Relaxed structures from a DFT study of these cases:
- Sn on Ga's site with added F near the interface of amorphous SiO2 on amorphous InGaZnO4 (model 2)
- Sn on Ga's site near the interface of amorphous SiO2 on amorphous InGaZnO4 (model 2)

They can include metastable forms and reference structures, such as a clean host or a free molecule. Learned potentials proposed many of the starting structures, and made any amorphous part.

A periodic cell (FGa19In20O150Si35SnZn20, charge +4), relaxed in r2SCAN:
246
Lattice="11 0 0 0 11 0 0 0 26.7144" pbc="T T T"
In 8.329 5.691 -0.002
In 0.052 9.045 0.075
Zn 9.013 1.166 0.175
O 6.986 1.413 0.152
O 3.567 9.033 0.195
O 7.217 3.909 0.515
Zn 10.709 3.525 0.577
O 6.71 6.875 0.725
Zn 5.897 0.122 0.945
O 6.857 9.46 0.945
Ga 2.61 10.534 1.114
O 9.788 10.603 1.069
Zn 2.687 7.591 1.261
O 9.826 7.915 1.406
O 9.524 2.411 1.744
Zn 2.311 2.575 1.658
O 3.942 6.208 1.653
O 4.276 0.029 1.85
O 1.471 9.213 1.809
O 0.988 4.097 2.022
O 9.079 5.318 2.016
O 1.652 0.858 2.204
Zn 10.75 6.485 2.254
In 8.509 9.236 2.33
Zn 10.562 0.801 2.443
In 7.858 3.402 2.539
In 5.716 6.642 2.546
O 1.525 6.868 2.863
O 3.439 3.264 3.004
In 2.814 5.219 3.151
O 6.566 2.008 3.387
O 7.5 7.608 3.414
Ga 4.599 10.204 3.521
O 8.969 10.95 3.498
O 6.748 5.066 3.599
Ga 1.641 8.618 3.619
O 3.552 8.693 3.599
In 0.017 3.677 3.818
Ga 8.501 5.951 3.752
O 6.423 10.176 3.876
Zn 4.77 2.361 4.018
O 0.111 1.636 4.177
Zn 1.923 0.894 4.307
O 10.194 6.422 4.314
O 9.055 3.926 4.369
O 4.423 6.215 4.37
O 3.863 0.586 4.522
Ga 7.283 0.738 4.513
O 0.971 10.055 4.614
O 1.545 4.662 5.056
Zn 7.009 8.632 5.098
Zn 10.044 10.936 5.13
Ga 5.735 5.175 5.287
Ga 3.684 7.644 5.401
O 1.774 7.776 5.493
O 9.062 9.096 5.512
O 4.565 3.64 5.6
O 8.604 1.172 5.788
O 4.877 8.998 5.87
Ga 2.745 3.628 6.095
In 0.249 6.31 6.137
O 6.647 6.809 6.1
O 6.107 1.116 6.221
O 2.227 1.832 6.164
In 8.969 3.249 6.405
O 7.017 4.292 6.38
Ga 1.159 9.457 6.441
In 4.35 0.007 6.534
O 10.958 10.932 6.881
O 3.967 6.643 7.005
F 7.019 9.594 6.969
O 9.521 5.33 7.083
Zn 5.963 2.858 7.192
Ga 7.723 5.857 7.302
O 2.669 9.969 7.317
Ga 0.825 1.489 7.38
O 10.803 3.006 7.416
Zn 5.512 7.845 7.447
Zn 7.648 0.607 7.506
O 0.015 8.309 7.504
Sn 9.083 9.003 7.462
O 2.803 4.072 7.868
O 7.909 2.44 8.168
O 1.066 6.043 8.188
Ga 2.965 5.932 8.352
O 8.248 7.45 8.372
O 4.451 0.637 8.605
Zn 10.998 4.474 8.709
O 8.52 10.364 8.768
Zn 3.355 2.491 8.857
O 1.672 1.468 9.025
O 5.324 3.117 8.995
O 7.147 5.327 9.037
O 5.345 8.688 9.105
In 3.508 9.729 9.22
Ga 0.683 7.816 9.29
O 2.563 7.75 9.558
O 4.107 5.727 9.831
Ga 8.699 6.171 9.836
Ga 8.571 2.713 9.862
Ga 5.649 4.704 9.927
O 9.973 1.558 10.125
O 0.46 9.578 10.092
O 9.455 4.395 10.162
Zn 9.81 10.621 10.197
O 10.319 7.066 10.258
In 5.264 1.335 10.492
Ga 0.71 2.007 10.497
In 6.857 8.836 10.485
O 3.649 2.637 10.819
O 1.038 3.834 10.778
O 7.306 2.113 11.097
Ga 3.692 7.079 11.145
O 3.469 10.608 11.094
O 7.87 7.073 11.218
O 6.031 10.604 11.357
O 8.633 9.709 11.538
Ga 2.725 3.96 11.638
O 5.909 4.726 11.74
In 1.548 10.12 11.774
Zn 10.549 4.613 11.926
O 5.31 7.862 11.892
O 0.898 1.111 12.07
O 2.975 5.699 12.266
In 9.627 7.969 12.284
O 2.712 8.271 12.283
In 7.52 0.34 12.566
Zn 6.932 3.373 12.679
O 10.836 6.313 12.723
In 6.701 6.356 12.84
In 4.352 9.641 12.846
Zn 1.482 7.065 13.224
O 0.313 9.025 13.322
O 2.608 3.387 13.386
O 6.122 1.866 13.491
O 8.11 4.716 13.489
O 10.37 3.491 13.608
O 9.018 0.747 13.8
O 2.432 10.486 13.805
In 0.947 2.083 13.883
O 8.198 7.533 13.851
O 5.666 10.504 14.175
In 3.447 5.042 14.306
O 5.264 6.19 14.413
Si 1.131 9.848 14.512
Si 9.185 4.106 14.583
Si 5.598 1.017 14.79
O 0.168 0.084 14.975
Si 9.518 0.005 15.123
O 2.152 6.509 15.07
O 4.124 1.497 15.255
O 8.941 9.519 15.26
O 8.315 3.026 15.409
Si 8.175 8.113 15.371
O 4.021 8.226 15.578
O 1.649 2.539 15.7
O 9.835 5.067 15.727
Si 5.294 7.221 15.71
O 6.599 8.132 15.767
O 1.434 8.916 15.776
O 6.598 1.187 16.054
Si 2.523 7.764 16.07
Si 3.161 2.408 16.166
O 3.885 3.966 16.168
O 9.185 0.792 16.477
Si 7.996 1.879 16.504
O 8.899 7.29 16.53
O 5.08 6.216 16.955
Si 9.388 5.86 17.089
Si 4.65 4.741 17.453
O 2.567 7.506 17.638
O 3.111 1.922 17.682
O 5.911 3.872 17.864
O 8.194 5.096 17.861
O 8.008 2.451 18.002
O 10.541 6.143 18.18
O 0.707 0.78 18.434
Si 7.401 3.85 18.513
O 3.618 4.832 18.658
Si 1.978 1.764 18.822
Si 2.556 7.916 19.212
O 1.374 3.187 19.277
O 9.83 9.775 19.29
O 2.955 9.458 19.469
Si 10.813 0.055 19.59
Si 10.839 6.541 19.733
O 1.097 7.545 19.767
O 2.856 1.075 20
O 3.617 7.041 20.035
O 7.381 3.88 20.118
Si 3.784 5.45 20.161
O 9.887 1.134 20.392
O 0.124 5.155 20.54
O 9.666 7.414 20.461
Si 9.271 8.975 20.629
Si 2.531 10.592 20.553
Si 1.253 3.995 20.676
O 5.258 5.249 20.711
O 0.924 10.519 20.664
O 7.689 9.04 21.032
O 2.657 4.721 21.051
Si 6.5 4.47 21.344
Si 9.379 0.592 21.839
O 0.976 2.867 21.807
O 9.813 9.968 21.875
O 7.761 0.528 21.978
O 3.166 10.449 22.006
O 7.378 5.517 22.183
O 5.89 3.285 22.259
Si 7.22 10.004 22.277
O 5.634 9.863 22.386
O 10.043 1.505 22.992
Si 4.372 10.616 23.039
Si 0.465 2.262 23.196
O 4.831 1.126 23.363
O 9.629 4.972 23.397
O 8.883 7.399 23.401
Si 8.281 5.882 23.454
Si 5.293 2.644 23.589
O 7.827 9.7 23.771
O 1.398 1.212 24.045
O 3.949 3.388 24.19
O 0.484 3.473 24.266
O 0.946 6.022 24.306
Si 8.886 8.66 24.412
O 3.878 9.946 24.429
Si 10.792 4.897 24.49
O 6.444 2.793 24.746
O 7.507 5.623 24.835
O 3.246 7.351 24.856
O 10.301 9.236 24.893
Si 2.068 6.38 25.414
Si 4.031 8.669 25.387
O 5.623 8.375 25.479
Si 1.217 1.263 25.657
Si 3.462 3.532 25.714
O 8.215 8.116 25.831
O 10.216 4.925 26.04
O 2.745 4.961 25.953
O 10.793 1.809 26.218
O 2.368 2.374 26.283
O 1.562 10.819 26.307
Si 6.34 2.861 26.353
O 1.314 7.164 26.626
Si 6.779 8.242 26.563
O 4.745 3.147 26.684

A periodic cell (FGa19In20O150Si35SnZn20), relaxed in r2SCAN:
246
Lattice="11 0 0 0 11 0 0 0 26.7144" pbc="T T T"
Zn 9.012 1.052 0.137
O 6.972 1.312 0.054
In 0.074 9.022 0.074
O 3.609 9.099 0.154
O 7.182 3.824 0.45
Zn 10.651 3.461 0.565
O 6.741 6.842 0.675
O 6.905 9.405 0.949
Zn 5.931 0.043 0.958
O 9.806 10.522 0.995
Ga 2.596 10.601 1.078
Zn 2.783 7.622 1.256
O 9.899 7.786 1.353
O 9.47 2.309 1.647
O 4.036 6.228 1.65
Zn 2.271 2.702 1.696
O 4.274 0.112 1.783
O 1.516 9.254 1.779
O 0.896 4.217 1.94
O 9.004 5.188 1.914
Zn 10.957 6.347 2.037
O 1.658 0.948 2.079
In 8.652 9.189 2.286
Zn 10.633 0.81 2.355
In 7.859 3.326 2.498
In 5.8 6.632 2.532
O 3.501 3.381 2.948
O 1.629 6.924 2.892
In 2.93 5.328 3.228
O 6.585 1.935 3.356
O 7.626 7.568 3.428
Ga 4.595 10.339 3.456
O 6.745 5.039 3.591
Ga 8.56 5.84 3.649
Ga 1.732 8.692 3.595
O 3.649 8.787 3.629
O 8.97 10.799 3.586
In 0.021 3.851 3.83
O 6.393 10.171 3.782
Zn 4.822 2.453 3.973
O 0.212 1.819 4.134
O 10.357 6.068 4.057
Zn 1.964 0.955 4.215
O 8.993 3.863 4.311
O 4.539 6.327 4.395
Ga 7.392 0.65 4.451
O 3.902 0.704 4.483
O 1.1 10.162 4.56
Zn 6.734 8.558 4.947
Zn 10.235 0.288 5.011
O 1.659 4.683 5.047
Ga 5.787 5.195 5.316
Ga 3.779 7.765 5.435
O 1.911 7.858 5.456
O 4.599 3.679 5.592
O 8.626 1.278 5.729
In 0.31 6.459 5.887
O 10.353 8.387 5.906
O 5.043 9.059 5.966
Ga 2.787 3.622 6.125
O 6.727 6.835 6.097
F 7.91 9.601 6.206
O 6.147 1.039 6.304
O 2.328 1.822 6.297
In 8.994 3.262 6.386
O 7.052 4.319 6.425
Ga 1.058 9.454 6.415
In 4.276 0.129 6.516
O 10.919 0.012 6.818
O 9.598 5.35 6.91
O 4.097 6.671 6.989
Zn 6.058 2.818 7.23
O 2.694 9.925 7.217
Ga 7.843 5.918 7.278
Zn 7.772 0.59 7.438
Ga 0.827 1.501 7.418
O 10.846 3.066 7.447
Zn 5.624 7.812 7.487
Sn 9.391 8.957 7.54
O 2.793 4.097 7.903
O 1.235 6.277 7.858
O 8.011 2.411 8.189
O 0.282 8.923 8.239
Ga 3.041 5.94 8.266
Zn 0.049 4.753 8.387
O 8.399 7.45 8.364
O 4.359 0.653 8.62
O 8.424 10.251 8.726
Zn 3.249 2.467 8.881
O 5.381 3.123 9.004
O 7.144 5.416 8.987
O 5.388 8.796 9.041
O 1.579 1.356 9.095
In 3.457 9.727 9.147
Ga 0.665 7.593 9.426
O 2.519 7.769 9.74
O 4.164 5.81 9.775
O 10.544 6.145 9.783
Ga 8.546 2.593 9.921
Ga 5.657 4.717 9.868
Ga 8.685 5.979 9.918
O 9.917 1.389 10.184
Zn 9.656 10.486 10.271
In 5.274 1.397 10.389
In 6.822 8.854 10.483
Ga 0.639 1.909 10.562
O 9.007 4.223 10.652
O 3.62 2.587 10.843
O 10.916 8.965 10.809
O 0.97 3.691 10.956
O 3.235 10.481 11.05
O 7.251 1.979 11.142
Ga 3.662 7.06 11.181
O 8.024 7.122 11.207
O 5.834 10.618 11.373
Ga 2.684 3.851 11.693
O 5.965 4.759 11.69
O 8.412 9.747 11.651
Zn 10.498 4.652 11.902
O 5.338 7.842 11.855
In 1.438 9.961 11.88
O 0.814 0.989 12.149
O 2.986 5.623 12.231
In 9.637 8.082 12.385
O 2.756 8.203 12.464
In 7.358 0.332 12.637
Zn 7.002 3.389 12.581
O 10.772 6.367 12.675
In 6.745 6.368 12.791
In 4.308 9.691 12.767
Zn 1.396 7.053 13.288
O 2.605 3.381 13.477
O 6.143 1.976 13.589
O 8.034 4.717 13.62
O 0.318 8.968 13.581
O 10.325 3.465 13.661
O 8.922 0.648 13.876
In 0.924 2.092 13.894
O 8.169 7.555 13.893
O 2.423 10.498 13.886
O 5.629 10.569 14.149
In 3.45 5.09 14.262
O 5.272 6.236 14.395
Si 9.159 4.078 14.627
Si 1.159 9.878 14.659
Si 5.572 1.069 14.809
O 0.144 0.092 15.074
O 2.15 6.523 15.128
Si 9.499 10.963 15.184
O 4.093 1.519 15.27
Si 8.161 8.092 15.421
O 8.995 9.454 15.389
O 8.326 2.997 15.502
O 4.037 8.233 15.65
Si 5.306 7.229 15.709
O 1.589 2.485 15.758
O 9.842 5.034 15.772
O 6.588 8.171 15.814
O 1.509 8.988 15.954
O 6.549 1.168 16.108
Si 2.543 7.765 16.119
Si 3.115 2.435 16.154
O 3.855 3.996 16.165
O 9.134 0.729 16.549
Si 7.963 1.83 16.544
O 8.819 7.219 16.587
O 5.135 6.199 16.948
Si 9.385 5.815 17.119
Si 4.653 4.738 17.433
O 3.157 1.968 17.687
O 2.609 7.421 17.678
O 5.906 3.858 17.863
O 8.231 5.026 17.927
O 7.959 2.38 18.057
O 10.553 6.144 18.188
O 0.74 0.786 18.415
Si 7.385 3.799 18.531
O 3.647 4.859 18.664
Si 2.01 1.773 18.799
Si 2.579 7.906 19.22
O 1.399 3.197 19.255
O 9.861 9.765 19.267
O 2.989 9.453 19.414
Si 10.85 0.044 19.566
Si 10.86 6.547 19.734
O 1.111 7.561 19.77
O 2.883 1.074 19.98
O 7.362 3.831 20.133
O 3.616 7.048 20.093
Si 3.811 5.457 20.169
O 9.923 1.128 20.358
O 0.167 5.162 20.535
O 9.689 7.417 20.458
Si 2.558 10.584 20.507
Si 9.299 8.983 20.622
O 0.962 10.489 20.62
Si 1.283 3.987 20.663
O 5.292 5.282 20.706
O 2.694 4.698 21.049
O 7.711 9.039 20.993
Si 6.511 4.467 21.35
Si 9.398 0.592 21.805
O 0.992 2.841 21.761
O 9.835 9.98 21.848
O 7.777 0.531 21.922
O 3.208 10.39 21.942
O 5.855 3.292 22.232
O 7.422 5.495 22.161
Si 7.266 9.999 22.256
O 5.679 9.844 22.35
O 10.039 1.532 22.946
Si 4.401 10.581 22.99
Si 0.477 2.26 23.166
O 4.82 1.109 23.262
O 8.874 7.411 23.346
O 9.69 5.009 23.355
Si 8.317 5.884 23.444
Si 5.274 2.617 23.554
O 7.886 9.722 23.741
O 1.399 1.198 23.987
O 3.931 3.352 24.144
O 0.529 3.491 24.198
O 1.002 6.02 24.31
Si 8.934 8.654 24.388
O 3.912 9.92 24.369
Si 10.832 4.905 24.471
O 6.436 2.733 24.686
O 7.535 5.592 24.797
O 10.366 9.169 24.849
O 3.282 7.354 24.856
Si 2.123 6.366 25.431
Si 4.067 8.681 25.384
O 5.66 8.379 25.454
Si 1.204 1.248 25.613
Si 3.455 3.485 25.681
O 8.239 8.121 25.787
O 2.818 4.946 25.923
O 10.238 4.894 25.998
O 10.761 1.784 26.11
O 2.327 2.382 26.213
O 1.578 10.805 26.227
Si 6.332 2.764 26.302
Si 6.82 8.221 26.542
O 4.735 3.043 26.615
In 8.315 5.608 26.679
O 1.373 7.116 26.654

A periodic cell (FGa19In20O150Si35SnZn20), relaxed in r2SCAN:
246
Lattice="11 0 0 0 11 0 0 0 26.7144" pbc="T T T"
In 8.33 5.603 0
In 0.133 8.977 0.032
Zn 8.989 0.955 0.121
O 6.957 1.248 0.112
O 3.565 9.039 0.17
O 7.192 3.789 0.46
Zn 10.619 3.36 0.574
O 6.757 6.851 0.674
O 6.931 9.418 0.991
O 9.845 10.444 0.957
O 9.939 7.648 1.24
Ga 2.653 10.517 1.161
Zn 5.985 0.114 1.297
Zn 2.808 7.594 1.333
O 9.436 2.202 1.634
Zn 2.28 2.666 1.671
Zn 0.086 6.174 1.747
O 4.054 6.184 1.666
O 1.459 9.208 1.8
O 0.867 4.145 1.942
O 9.073 5.09 1.921
O 4.303 10.83 2.021
O 1.677 0.902 2.077
In 8.725 9.075 2.185
Zn 10.643 0.752 2.327
In 7.851 3.248 2.484
In 5.819 6.596 2.533
O 3.601 3.322 2.829
O 1.558 6.81 2.879
O 6.569 1.736 3.207
In 2.944 5.243 3.221
O 7.712 7.445 3.304
O 9.016 10.687 3.535
O 6.761 4.984 3.577
Ga 8.624 5.76 3.62
Ga 1.561 8.572 3.593
O 3.465 8.611 3.629
Ga 4.597 10.065 3.806
Zn 4.806 2.314 3.933
In 0.053 3.853 3.916
O 6.454 9.962 3.93
Zn 1.952 0.886 4.131
O 0.205 1.771 4.125
Ga 7.44 0.503 4.319
O 8.977 3.749 4.302
O 10.334 5.971 4.274
O 4.499 6.284 4.413
O 3.85 0.632 4.503
O 1 10.098 4.585
O 1.772 4.557 4.947
Zn 10.205 0.299 5.021
Zn 7.394 8.416 4.981
Ga 5.763 5.167 5.257
Ga 3.592 7.693 5.408
O 4.615 3.623 5.525
O 1.642 7.823 5.528
O 8.506 1.156 5.706
O 9.343 8.304 5.698
O 4.632 9.214 5.847
Ga 2.816 3.578 6.092
O 6.615 6.891 6.106
In 10.893 6.688 6.159
O 2.321 1.782 6.333
O 5.961 1.179 6.39
In 8.88 3.23 6.355
O 6.992 4.371 6.436
Ga 1.129 9.542 6.435
In 4.106 0.269 6.596
F 7.265 9.642 6.617
O 10.856 10.96 6.874
O 3.91 6.802 7.036
O 9.45 5.396 7.14
Zn 5.908 2.923 7.254
O 10.79 3.045 7.271
Ga 7.656 5.96 7.35
Zn 5.477 8.067 7.293
Zn 7.527 0.662 7.449
Ga 0.788 1.5 7.414
O 2.537 10.092 7.426
Sn 9.136 9.092 7.49
O 0.063 8.453 7.68
O 2.857 4.121 7.838
O 7.971 2.469 8.151
O 1.033 6.122 8.223
Ga 2.919 5.95 8.303
O 8.232 7.569 8.442
Zn 10.873 4.574 8.504
O 4.311 0.743 8.703
O 8.412 10.42 8.757
Zn 3.233 2.549 8.923
O 5.397 8.878 8.982
O 1.511 1.535 9.101
O 5.364 3.188 9.069
O 7.104 5.439 9.082
In 3.513 9.804 9.245
Ga 0.679 7.851 9.38
O 2.544 7.88 9.659
Ga 8.538 2.799 9.843
O 4.055 5.817 9.816
Ga 8.688 6.251 9.842
Ga 5.59 4.784 9.935
O 9.445 4.462 10.124
O 9.88 1.611 10.249
Zn 9.758 10.686 10.176
O 10.325 7.059 10.328
O 0.345 9.586 10.251
In 6.872 8.925 10.399
In 5.243 1.465 10.47
Ga 0.616 2.085 10.586
O 3.594 2.675 10.882
O 1.003 3.876 10.921
O 7.296 2.224 11.126
O 3.423 10.65 11.138
Ga 3.619 7.147 11.156
O 7.855 7.158 11.23
O 6.018 10.701 11.323
O 8.599 9.768 11.538
Ga 2.702 3.98 11.707
O 5.848 4.824 11.771
O 5.276 7.94 11.829
In 1.522 10.184 11.83
Zn 10.563 4.808 11.891
O 0.856 1.169 12.152
O 2.947 5.748 12.275
In 9.63 8.023 12.274
O 2.693 8.316 12.384
In 7.544 0.446 12.483
Zn 6.879 3.465 12.68
In 6.659 6.469 12.813
In 4.345 9.71 12.806
O 10.724 6.374 12.933
Zn 1.411 7.122 13.244
O 0.27 9.112 13.391
O 6.14 1.913 13.505
O 2.592 3.475 13.483
O 8.033 4.807 13.547
O 10.302 3.538 13.603
O 8.964 0.748 13.842
In 0.913 2.196 13.922
O 8.12 7.657 13.863
O 2.415 10.552 13.872
O 5.607 10.541 14.198
In 3.442 5.152 14.294
O 5.248 6.309 14.438
Si 9.143 4.163 14.574
Si 1.113 9.916 14.562
Si 5.582 1.058 14.776
O 0.141 0.137 15.047
O 2.143 6.568 15.113
Si 9.501 0.037 15.157
O 4.12 1.585 15.237
O 8.265 3.083 15.415
Si 8.146 8.166 15.396
O 8.944 9.554 15.379
O 4.005 8.303 15.675
O 1.604 2.529 15.775
O 9.826 5.063 15.76
Si 5.278 7.302 15.755
O 1.42 8.982 15.839
O 6.586 8.203 15.863
O 6.566 1.217 16.065
Si 2.499 7.817 16.098
Si 3.136 2.464 16.152
O 3.847 4.038 16.178
O 9.161 0.851 16.499
Si 7.962 1.922 16.49
O 8.87 7.292 16.528
O 5.069 6.267 16.985
Si 9.387 5.882 17.091
Si 4.635 4.784 17.446
O 3.176 1.97 17.677
O 2.529 7.484 17.661
O 5.913 3.925 17.832
O 8.212 5.134 17.915
O 7.981 2.483 17.999
O 10.56 6.179 18.167
O 0.762 0.786 18.418
Si 7.388 3.883 18.505
O 3.649 4.845 18.696
Si 2.035 1.773 18.798
Si 2.566 7.911 19.22
O 1.418 3.189 19.269
O 9.891 9.764 19.26
O 2.97 9.457 19.423
Si 10.865 0.053 19.57
Si 10.854 6.536 19.728
O 1.127 7.521 19.817
O 2.913 1.075 19.974
O 3.646 7.058 20.048
O 7.343 3.883 20.108
Si 3.797 5.465 20.195
O 9.918 1.129 20.35
O 9.685 7.413 20.445
O 0.119 5.13 20.51
Si 2.569 10.594 20.517
Si 9.306 8.981 20.606
O 0.972 10.524 20.644
Si 1.262 3.983 20.671
O 5.251 5.264 20.794
O 7.717 9.038 20.974
O 2.646 4.746 21.062
Si 6.507 4.452 21.371
Si 9.395 0.583 21.796
O 0.995 2.84 21.783
O 9.839 9.975 21.833
O 7.773 0.521 21.907
O 3.23 10.393 21.945
O 5.908 3.235 22.241
O 7.428 5.461 22.195
Si 7.274 9.985 22.248
O 5.69 9.796 22.365
O 10.043 1.509 22.945
Si 4.416 10.54 23.007
Si 0.482 2.227 23.181
O 4.866 1.056 23.296
O 9.707 5.002 23.391
O 8.857 7.398 23.353
Si 8.326 5.866 23.471
Si 5.325 2.566 23.569
O 7.917 9.729 23.726
O 1.401 1.152 23.996
O 3.977 3.303 24.149
O 0.519 3.443 24.23
O 1.029 5.965 24.351
Si 8.94 8.647 24.385
O 3.885 9.867 24.365
Si 10.844 4.866 24.507
O 6.482 2.679 24.709
O 7.557 5.582 24.833
O 10.395 9.124 24.823
O 3.295 7.304 24.889
Si 4.058 8.651 25.406
Si 2.162 6.293 25.464
O 5.654 8.391 25.487
Si 1.225 1.181 25.628
Si 3.488 3.416 25.685
O 8.233 8.167 25.791
O 2.863 4.88 25.939
O 10.257 4.853 26.04
O 10.773 1.702 26.124
O 2.341 2.331 26.212
Si 6.354 2.7 26.326
O 1.626 10.757 26.267
O 4.755 2.963 26.622
Si 6.823 8.254 26.566
O 1.404 7.005 26.711

A periodic cell (FGa19In20O150Si35SnZn20), relaxed in r2SCAN:
246
Lattice="11 0 0 0 11 0 0 0 26.7144" pbc="T T T"
In 8.39 5.758 0.084
O 3.541 9.034 0.143
In 10.995 9.014 0.065
Zn 9.027 1.137 0.231
O 6.986 1.427 0.156
O 7.237 3.929 0.532
Zn 10.731 3.499 0.592
O 6.698 6.889 0.725
O 6.804 9.465 0.915
Zn 5.902 0.153 0.997
O 9.753 10.526 0.985
Ga 2.554 10.499 1.095
Zn 2.666 7.534 1.214
O 9.732 7.804 1.309
Zn 2.369 2.523 1.724
O 3.949 6.208 1.682
O 4.231 0.032 1.8
O 9.54 2.405 1.774
O 1.46 9.145 1.789
O 1.028 4.045 1.993
O 1.634 0.825 2.149
O 9.064 5.309 2.079
In 8.489 9.216 2.286
Zn 10.577 0.712 2.419
Zn 10.691 6.54 2.36
In 7.871 3.404 2.578
In 5.706 6.64 2.575
O 1.483 6.805 2.918
O 3.534 3.301 2.977
In 2.822 5.215 3.18
O 6.583 1.969 3.37
O 7.441 7.613 3.441
Ga 4.543 10.252 3.473
O 8.906 10.862 3.489
O 6.725 5.053 3.638
Ga 1.649 8.554 3.61
In 0.032 3.578 3.749
O 3.548 8.726 3.719
Ga 8.466 5.96 3.815
O 6.333 10.157 3.809
Zn 4.807 2.373 4.049
O 0.15 1.614 4.226
Zn 1.908 0.804 4.271
Ga 7.348 0.634 4.436
O 9.119 4.034 4.366
O 4.405 6.242 4.424
O 10.053 6.693 4.404
O 3.849 0.603 4.518
O 0.921 9.976 4.559
O 1.51 4.607 5.047
Zn 10.057 0.086 5.111
Zn 6.782 8.596 5.128
Ga 5.697 5.167 5.336
O 1.778 7.739 5.526
Ga 3.701 7.678 5.495
O 4.544 3.635 5.62
O 8.598 1.326 5.669
O 8.392 9.459 5.813
O 4.982 8.978 6.048
Ga 2.724 3.592 6.117
In 0.225 6.277 6.093
O 6.579 6.757 6.192
O 6.133 1.002 6.271
O 2.342 1.775 6.284
In 9.006 3.257 6.378
O 7 4.235 6.372
Ga 1.102 9.444 6.398
In 4.295 0.036 6.549
O 0.014 10.934 6.835
O 9.495 5.272 7.071
O 3.933 6.648 7.082
Zn 6.015 2.774 7.22
Ga 7.681 5.77 7.327
O 2.658 9.854 7.259
Zn 7.771 0.647 7.382
Ga 0.86 1.449 7.401
O 10.844 2.97 7.403
O 10.894 8.302 7.426
Sn 8.966 8.959 7.573
Zn 5.411 7.816 7.692
O 2.733 4.098 7.87
O 0.958 6.034 8.138
O 7.997 2.465 8.154
F 6.728 9.311 8.269
Ga 2.864 5.932 8.38
O 8.293 7.308 8.375
O 4.388 0.484 8.626
Zn 10.926 4.462 8.639
O 8.805 10.591 8.607
Zn 3.28 2.526 8.867
O 5.318 3.014 8.992
O 1.628 1.416 9.088
O 7.078 5.296 9.078
Ga 0.586 7.788 9.225
In 3.296 9.718 9.237
O 2.419 7.659 9.486
O 4.891 8.249 9.592
Ga 8.575 2.722 9.848
Ga 5.58 4.597 9.919
O 3.991 5.583 9.877
Ga 8.661 6.153 9.865
O 0.552 9.607 10.032
O 9.452 4.418 10.165
Zn 9.913 10.662 10.15
O 9.962 1.612 10.316
O 10.258 7.12 10.267
In 5.133 1.278 10.462
Ga 0.731 2.066 10.542
In 6.718 8.803 10.531
O 3.6 2.649 10.847
O 1.055 3.894 10.803
Ga 3.816 7.188 11.005
O 7.291 2.141 11.08
O 3.476 10.675 11.105
O 7.824 7.079 11.229
O 8.653 9.714 11.432
O 6.037 10.616 11.38
Ga 2.789 4.078 11.583
O 5.867 4.731 11.752
In 1.552 10.163 11.783
Zn 10.597 4.712 11.909
O 0.93 1.147 12.115
O 5.36 7.88 12.128
O 2.733 8.335 12.161
O 3.049 5.811 12.256
In 9.637 7.965 12.253
In 7.642 0.418 12.393
Zn 6.88 3.37 12.652
O 10.809 6.342 12.835
In 6.698 6.353 12.872
In 4.344 9.67 12.858
Zn 1.533 7.053 13.05
O 0.294 9.1 13.297
O 2.588 3.504 13.356
O 6.201 1.811 13.491
O 8.061 4.719 13.518
O 10.341 3.503 13.599
O 9 0.716 13.814
O 2.441 10.483 13.84
In 0.987 2.187 13.869
O 8.201 7.563 13.866
In 3.465 5.111 14.263
O 5.559 10.484 14.283
O 5.313 6.155 14.51
Si 1.118 9.865 14.511
Si 9.169 4.113 14.57
Si 5.608 1.013 14.783
O 0.168 0.092 15.018
Si 9.525 0.008 15.135
O 2.152 6.527 15.052
O 4.155 1.611 15.214
O 8.96 9.522 15.336
O 8.304 3.039 15.423
Si 8.181 8.124 15.382
O 4.026 8.223 15.613
O 1.646 2.552 15.719
O 9.825 5.051 15.741
Si 5.307 7.234 15.755
O 6.612 8.147 15.818
O 1.423 8.922 15.778
Si 2.509 7.764 16.046
O 6.58 1.198 16.081
Si 3.166 2.466 16.142
O 3.872 4.034 16.181
O 9.178 0.809 16.485
Si 7.983 1.886 16.502
O 8.893 7.282 16.546
O 5.095 6.267 17.041
Si 9.395 5.856 17.085
Si 4.651 4.772 17.458
O 2.542 7.496 17.626
O 3.159 1.958 17.661
O 5.916 3.899 17.864
O 8.218 5.103 17.903
O 7.996 2.458 18.01
O 10.566 6.144 18.166
O 0.746 0.789 18.406
Si 7.399 3.86 18.521
O 3.633 4.821 18.684
Si 2.019 1.774 18.785
Si 2.569 7.91 19.191
O 1.402 3.188 19.267
O 9.87 9.772 19.255
O 2.983 9.45 19.439
Si 10.855 0.052 19.561
Si 10.853 6.537 19.719
O 1.123 7.527 19.779
O 2.898 1.076 19.957
O 3.637 7.044 20.022
O 7.364 3.891 20.13
Si 3.788 5.453 20.176
O 9.923 1.132 20.354
O 9.682 7.418 20.432
O 0.121 5.141 20.519
Si 2.562 10.6 20.514
Si 9.292 8.984 20.601
O 0.964 10.511 20.626
Si 1.256 3.986 20.669
O 5.247 5.247 20.762
O 7.701 9.044 20.965
O 2.645 4.739 21.057
Si 6.491 4.45 21.378
Si 9.395 0.583 21.796
O 0.984 2.85 21.788
O 9.826 9.972 21.834
O 7.772 0.531 21.898
O 3.204 10.47 21.962
O 5.881 3.234 22.247
Si 7.246 10.004 22.225
O 7.346 5.472 22.256
O 5.656 9.861 22.32
O 10.038 1.507 22.949
Si 4.403 10.597 23.013
Si 0.463 2.252 23.186
O 4.877 1.093 23.378
O 9.624 4.976 23.397
O 8.822 7.395 23.371
Si 8.266 5.87 23.52
Si 5.314 2.62 23.61
O 7.851 9.724 23.713
O 1.389 1.202 24.024
O 3.96 3.357 24.177
O 0.478 3.47 24.233
O 0.949 5.996 24.265
Si 8.878 8.657 24.386
O 3.883 9.903 24.365
Si 10.784 4.888 24.494
O 6.466 2.802 24.75
O 3.234 7.335 24.8
O 10.318 9.161 24.838
O 7.556 5.62 24.919
Si 2.064 6.365 25.38
O 5.599 8.332 25.441
Si 4.012 8.65 25.366
Si 1.215 1.25 25.652
Si 3.466 3.511 25.709
O 8.171 8.172 25.795
O 2.757 4.949 25.906
O 10.237 4.907 26.042
O 10.793 1.812 26.19
O 2.386 2.349 26.245
O 1.548 10.792 26.255
Si 6.369 2.885 26.37
Si 6.745 8.243 26.547
O 1.304 7.138 26.578
O 4.762 3.16 26.664
